Relaxed structures from a DFT study of these cases:
- bulk polar (Pca21) HfO2; stress-free
- bulk NiAs-type WN; stress-free
- a shorted capacitor of polar (Pca21) HfO2 (111) between W-ended WN(0001) electrodes; 6 cation planes thick, NiAs-type WN strained to fit the film, abrupt single-domain model

They can include metastable forms, forms that only their symmetry keeps from distorting, and reference structures, such as a clean host or a free molecule. Many lattices were held, and may come from another functional. Learned potentials proposed many of the starting structures, and made any amorphous part.

A periodic stack of film and electrode (24 Hf, 28 N, 48 O and 35 W atoms), relaxed in r2SCAN+rVV10 with its third lattice vector free:
135
Lattice="-3.4706 6.1986 0 -7.2375 0 0 0.8656 1.0534 32.2232" pbc="T T T"
Hf -8.921 3.161 0.213
O -3.579 1.939 0.543
O -9.001 5.502 0.921
O -6.865 2.798 0.97
O -0.68 0.403 1.718
O -4.563 3.766 1.914
O -6.776 6.164 2.068
O -1.848 3.218 2.279
O -5.455 1.162 2.831
Hf -3.556 2.027 2.786
Hf -7.268 2.065 2.915
Hf -8.624 5.27 3.001
Hf -5.138 5.315 3.112
O -6.912 4.068 3.49
O -1.777 1.211 3.825
O -3.194 5.085 3.886
O -4.112 2.562 4.639
O -8.017 5.825 4.923
O -6.823 2.092 5.056
O -5.319 5.309 5.232
O -1.704 3.275 5.674
Hf -6.999 4.117 5.733
Hf -1.399 1.164 5.934
Hf -3.503 4.202 5.851
Hf -5.147 1.239 6.034
O -10.377 6.191 6.434
O -3.209 1.009 6.82
O -5.223 3.31 6.758
O -7.578 4.642 7.59
O -0.787 1.747 7.855
O -3.043 4.201 7.976
O -5.327 1.214 8.157
O -5.177 5.399 8.558
Hf -3.242 6.23 8.684
Hf -6.987 6.3 8.77
Hf -4.875 3.286 8.856
Hf -8.608 3.352 8.971
O -3.142 2.096 9.36
O -8.703 5.42 9.707
O -6.666 3.132 9.775
O -0.374 0.579 10.534
O -4.213 3.926 10.72
O -6.513 6.256 10.893
O -1.537 3.342 11.097
O -5.177 1.288 11.452
Hf -3.246 2.131 11.528
Hf -6.984 2.21 11.731
Hf -8.298 5.362 11.798
Hf -4.84 5.45 11.934
O -6.554 4.194 12.386
O -1.557 1.37 12.627
O -2.868 5.303 12.737
O -3.991 2.855 13.235
O -7.628 6.133 13.676
O -6.564 1.895 13.823
O -4.955 5.579 14.083
O -8.505 3.575 14.23
Hf -3.203 4.213 14.533
Hf -1.096 1.379 14.714
Hf -6.744 4.489 14.692
Hf -4.831 1.455 14.796
O -2.944 2.076 15.306
O -5.016 3.52 15.364
O -2.946 6.076 15.845
W -2.973 1.943 17.356
W -5.052 3.669 17.396
W -7.044 5.48 17.443
W -5.666 1.027 17.526
W -7.664 2.884 17.517
W -2.44 4.67 17.525
W -4.428 6.348 17.517
N -3.498 3.425 18.837
N -4.052 0.83 18.858
N -1.503 1.67 18.878
N -6.082 2.578 18.894
N -8.139 4.366 18.934
N -5.509 5.188 18.88
N -2.936 6.107 19.005
W -5.594 1.073 20.447
W -3.02 1.95 20.406
W -7.655 2.826 20.426
W -5.031 3.709 20.421
W -7.065 5.493 20.424
W -2.448 4.584 20.459
W -4.486 6.373 20.463
N 0.075 1.342 21.894
N -4.555 2.231 21.923
N -1.954 3.102 21.913
N -6.588 3.997 21.889
N -3.992 4.885 21.906
N -8.619 5.767 21.901
N -6.024 6.665 21.918
W -5.631 1.069 23.398
W -3.016 1.954 23.398
W -7.643 2.839 23.408
W -5.046 3.725 23.403
W -2.442 4.603 23.414
W -7.069 5.488 23.4
W -4.463 6.375 23.417
N -1.456 1.667 24.898
N -6.106 2.565 24.924
N -3.502 3.441 24.921
N -8.138 4.325 24.909
N -5.53 5.229 24.897
N -2.932 6.09 24.905
N -7.557 6.983 24.92
W -5.652 1.052 26.345
W -2.997 1.945 26.354
W -0.426 2.845 26.397
W -5.05 3.755 26.358
W -2.435 4.604 26.407
W -7.076 5.483 26.382
W -4.474 6.39 26.406
N -4.547 2.233 27.786
N -6.613 3.98 27.932
N -8.603 5.741 27.928
N 0.018 1.333 27.956
N -1.947 3.146 27.991
N -3.969 4.92 27.976
N -5.997 6.64 27.958
W -5.577 1.108 29.216
W -3.074 1.989 29.311
W -5.016 3.673 29.277
W -0.43 2.809 29.414
W -2.431 4.685 29.438
W -7.036 5.456 29.359
W -4.49 6.387 29.45
O -4.671 2.154 31.037
O -6.952 5.455 31.344
O -0.226 2.611 31.456
O -2.427 5.143 31.555
O -4.554 6.317 31.74
Hf -2.633 7.176 32.094
Hf -4.29 4.226 32.169
Hf -6.372 7.216 32.169
